Relaxed crystal structures

CuGaAl2As2S2 (P-4m2), relaxed in r2SCAN:
{"group": "P-4m2", "cell": {"a": 3.888, "c": 10.83}, "sites": [["Cu", "1a", 0, 0, 0], ["S", "2g", 0, 0.5, 0.1172], ["Al", "2f", 0.5, 0.5, 0.2335], ["As", "2g", 0, 0.5, 0.634], ["Ga", "1d", 0, 0, 0.5]]}

LiCu4Ga15As10S10 (P-4), relaxed in r2SCAN:
{"group": "P-4", "cell": {"a": 8.719, "c": 10.934}, "sites": [["Li", "1a", 0, 0, 0], ["Cu", "4h", 0.4031, 0.7994, 0.0005], ["Ga", "1b", 0, 0, 0.5], ["Ga", "4h", 0.3987, 0.7997, 0.4998], ["Ga", "4h", 0.301, 0.1008, 0.2369], ["Ga", "4h", 0.9001, 0.3014, 0.2368], ["Ga", "2f", 0.5, 0.5, 0.2357], ["S", "4h", 0.1035, 0.207, 0.1183], ["S", "4h", 0.3007, 0.6013, 0.1149], ["S", "2g", 0, 0.5, 0.885], ["As", "4h", 0.1, 0.1995, 0.6329], ["As", "4h", 0.3002, 0.599, 0.632], ["As", "2g", 0, 0.5, 0.369]]}

BiCuS2 (Pnma), relaxed in PBEsol:
{"group": "Pnma", "cell": {"a": 6.163, "b": 3.879, "c": 14.185}, "sites": [["Bi", "4c", 0.2298, 0.25, 0.0601], ["Cu", "4c", 0.7543, 0.75, 0.1704], ["S", "4c", 0.6397, 0.25, 0.0983], ["S", "4c", 0.1198, 0.75, 0.1809]]}

Cu2InGa5As4S4 (P-4m2), relaxed in r2SCAN:
{"group": "P-4m2", "cell": {"a": 3.939, "c": 21.976}, "sites": [["In", "1a", 0, 0, 0], ["S", "2g", 0, 0.5, 0.0692], ["Cu", "2f", 0.5, 0.5, 0.1251], ["S", "2g", 0, 0.5, 0.8199], ["Ga", "2e", 0, 0, 0.2396], ["As", "2g", 0, 0.5, 0.3041], ["Ga", "2f", 0.5, 0.5, 0.3692], ["As", "2g", 0, 0.5, 0.5654], ["Ga", "1d", 0, 0, 0.5]]}

Cu3InGa7AlAs6S6 (Pmm2), relaxed in r2SCAN:
{"group": "Pmm2", "cell": {"a": 3.918, "b": 3.92, "c": 32.829}, "sites": [["Cu", "1a", 0, 0, 0], ["S", "1b", 0, 0.5, 0.0375], ["In", "1d", 0.5, 0.5, 0.0842], ["S", "1c", 0.5, 0, 0.1308], ["Cu", "1a", 0, 0, 0.1685], ["S", "1b", 0, 0.5, 0.2057], ["Ga", "1d", 0.5, 0.5, 0.2457], ["As", "1c", 0.5, 0, 0.2892], ["Ga", "1a", 0, 0, 0.333], ["As", "1b", 0, 0.5, 0.3769], ["Ga", "1d", 0.5, 0.5, 0.4209], ["As", "1c", 0.5, 0, 0.4648], ["Ga", "1a", 0, 0, 0.5088], ["As", "1b", 0, 0.5, 0.5527], ["Ga", "1d", 0.5, 0.5, 0.5967], ["As", "1c", 0.5, 0, 0.6406], ["Ga", "1a", 0, 0, 0.6846], ["As", "1b", 0, 0.5, 0.7284], ["Ga", "1d", 0.5, 0.5, 0.7719], ["S", "1c", 0.5, 0, 0.8119], ["Cu", "1a", 0, 0, 0.8493], ["S", "1b", 0, 0.5, 0.8875], ["Al", "1d", 0.5, 0.5, 0.9248], ["S", "1c", 0.5, 0, 0.9621]]}

Cu4InGa11As8S8 (P-4m2), relaxed in r2SCAN:
{"group": "P-4m2", "cell": {"a": 3.918, "c": 43.694}, "sites": [["In", "1a", 0, 0, 0], ["S", "2g", 0, 0.5, 0.035], ["Cu", "2f", 0.5, 0.5, 0.0634], ["S", "2g", 0, 0.5, 0.9089], ["Ga", "2e", 0, 0, 0.1206], ["S", "2g", 0, 0.5, 0.1501], ["Cu", "2f", 0.5, 0.5, 0.1781], ["S", "2g", 0, 0.5, 0.7936], ["Ga", "2e", 0, 0, 0.2365], ["As", "2g", 0, 0.5, 0.2691], ["Ga", "2f", 0.5, 0.5, 0.302], ["As", "2g", 0, 0.5, 0.665], ["Ga", "2e", 0, 0, 0.368], ["As", "2g", 0, 0.5, 0.401], ["Ga", "2f", 0.5, 0.5, 0.434], ["As", "2g", 0, 0.5, 0.533], ["Ga", "1d", 0, 0, 0.5]]}
